Relaxed surfaces of SbSn2Te (R3m)

Miller indices refer to the conventional cell with roughly a = 4.2 Å, c = 47.0 Å. A slab's termination, or an adsorbate's site, needn't be the most stable one. Unless it was free, the lattice is the bulk crystal's, which may come from another functional.

A (0001) slab (2 Sb, 4 Sn and 2 Te atoms), relaxed in RPBE with the first 4 atoms held:
8
Lattice="4.2797 0 0 -2.1399 3.7064 0 0 0 27.3665" pbc="T T F"
Sn 0 2.471 10.854
Sb 0 0 12.481
Sn 2.14 1.235 14.512
Te 0 2.471 16.291
Sb 0 0 6.916
Sn 2.14 1.235 8.465
Sn 0 0 18.894
Te 2.14 1.235 20.549

A (0001) slab with CO added as an adsorbate (1 C, 1 O, 6 Sb, 12 Sn and 6 Te atoms), relaxed in RPBE with the first 18 atoms held:
26
Lattice="0 7.4127 0 -6.4196 3.7064 0 0 0 27.3665" pbc="T T F"
Te -2.14 1.235 5.568
Te -4.28 4.942 5.568
Te 0 4.942 5.568
Sn 0 0 7.223
Sn -2.14 3.706 7.223
Sn -4.28 7.413 7.223
Te -4.28 2.471 9.826
Te 0 2.471 9.826
Te -2.14 6.177 9.826
Sn -2.14 1.235 11.605
Sn -4.28 4.942 11.605
Sn 0 4.942 11.605
Sb 0 0 13.636
Sb -2.14 3.706 13.636
Sb -4.28 7.413 13.636
Sn -4.28 2.471 15.263
Sn 0 2.471 15.263
Sn -2.14 6.177 15.263
Sn 0 2.471 18.261
Sn -2.137 6.177 18.26
Sn -4.279 9.881 18.26
Sb -4.278 4.941 19.683
Sb -6.419 8.647 19.687
Sb -2.14 8.647 19.687
C -6.21 5.274 24.099
O -5.629 4.492 24.691

A (0001) slab with CO added as an adsorbate (1 C, 1 O, 6 Sb, 12 Sn and 6 Te atoms), relaxed in RPBE with the first 18 atoms held:
26
Lattice="0 7.4127 0 -6.4196 3.7064 0 0 0 27.3665" pbc="T T F"
Sb 0 0 5.666
Sb -2.14 3.706 5.666
Sb -4.28 7.413 5.666
Sn -2.14 1.235 7.215
Sn -4.28 4.942 7.215
Sn 0 4.942 7.215
Sn -4.28 2.471 9.604
Sn 0 2.471 9.604
Sn -2.14 6.177 9.604
Sb 0 0 11.231
Sb -2.14 3.706 11.231
Sb -4.28 7.413 11.231
Sn -2.14 1.235 13.262
Sn -4.28 4.942 13.262
Sn 0 4.942 13.262
Te -4.28 2.471 15.041
Te 0 2.471 15.041
Te -2.14 6.177 15.041
Sn -0.001 0 17.543
Sn -2.14 3.707 17.543
Sn -4.281 7.412 17.543
Te -2.141 1.235 19.2
Te -4.28 4.942 19.199
Te 0 4.942 19.2
C -4.299 4.863 23.871
O -4.651 5.657 24.61

A (0001) slab with CO2H added as an adsorbate (1 C, 1 H, 2 O, 6 Sb, 12 Sn and 6 Te atoms), relaxed in RPBE with the first 18 atoms held:
28
Lattice="0 7.4127 0 -6.4196 3.7064 0 0 0 27.3665" pbc="T T F"
Te -2.14 1.235 5.568
Te -4.28 4.942 5.568
Te 0 4.942 5.568
Sn 0 0 7.223
Sn -2.14 3.706 7.223
Sn -4.28 7.413 7.223
Te -4.28 2.471 9.826
Te 0 2.471 9.826
Te -2.14 6.177 9.826
Sn -2.14 1.235 11.605
Sn -4.28 4.942 11.605
Sn 0 4.942 11.605
Sb 0 0 13.636
Sb -2.14 3.706 13.636
Sb -4.28 7.413 13.636
Sn -4.28 2.471 15.263
Sn 0 2.471 15.263
Sn -2.14 6.177 15.263
Sn -2.352 1.392 17.658
Sn -4.013 5.104 17.685
Sn -6.396 8.392 17.657
Sb -6.398 3.724 18.736
Sb -2.108 3.718 19.362
Sb -4.258 7.446 19.362
C -0.135 7.342 21.002
O -5.484 4.249 21.589
O -1.04 6.821 21.615
H -5.613 4.18 22.562

A (0001) slab with CO2H added as an adsorbate (1 C, 1 H, 2 O, 6 Sb, 12 Sn and 6 Te atoms), relaxed in RPBE with the first 18 atoms held:
28
Lattice="0 7.4127 0 -6.4196 3.7064 0 0 0 27.3665" pbc="T T F"
Sb 0 0 5.666
Sb -2.14 3.706 5.666
Sb -4.28 7.413 5.666
Sn -2.14 1.235 7.215
Sn -4.28 4.942 7.215
Sn 0 4.942 7.215
Sn -4.28 2.471 9.604
Sn 0 2.471 9.604
Sn -2.14 6.177 9.604
Sb 0 0 11.231
Sb -2.14 3.706 11.231
Sb -4.28 7.413 11.231
Sn -2.14 1.235 13.262
Sn -4.28 4.942 13.262
Sn 0 4.942 13.262
Te -4.28 2.471 15.041
Te 0 2.471 15.041
Te -2.14 6.177 15.041
Sn -2.043 3.638 17.522
Sn -0.153 7.339 17.549
Sn -4.283 7.535 17.54
Te -4.271 4.923 19.183
Te -0.031 4.936 19.293
Te -2.166 8.651 19.284
H -2.204 4.971 21.219
C -4.107 4.992 21.496
O -2.85 5.002 21.96
O -5.095 5.02 22.167

A (0001) slab (6 Sb, 12 Sn and 6 Te atoms), relaxed in RPBE with the first 18 atoms held:
24
Lattice="0 7.4127 0 -6.4196 3.7064 0 0 0 27.3665" pbc="T T F"
Te -2.14 1.235 5.568
Te -4.28 4.942 5.568
Te 0 4.942 5.568
Sn 0 0 7.223
Sn -2.14 3.706 7.223
Sn -4.28 7.413 7.223
Te -4.28 2.471 9.826
Te 0 2.471 9.826
Te -2.14 6.177 9.826
Sn -2.14 1.235 11.605
Sn -4.28 4.942 11.605
Sn 0 4.942 11.605
Sb 0 0 13.636
Sb -2.14 3.706 13.636
Sb -4.28 7.413 13.636
Sn -4.28 2.471 15.263
Sn 0 2.471 15.263
Sn -2.14 6.177 15.263
Sn -2.11 1.248 17.64
Sn -4.264 4.953 17.644
Sn -6.396 8.671 17.64
Sb -6.399 3.721 19.185
Sb -2.116 3.721 19.168
Sb -4.257 7.429 19.168
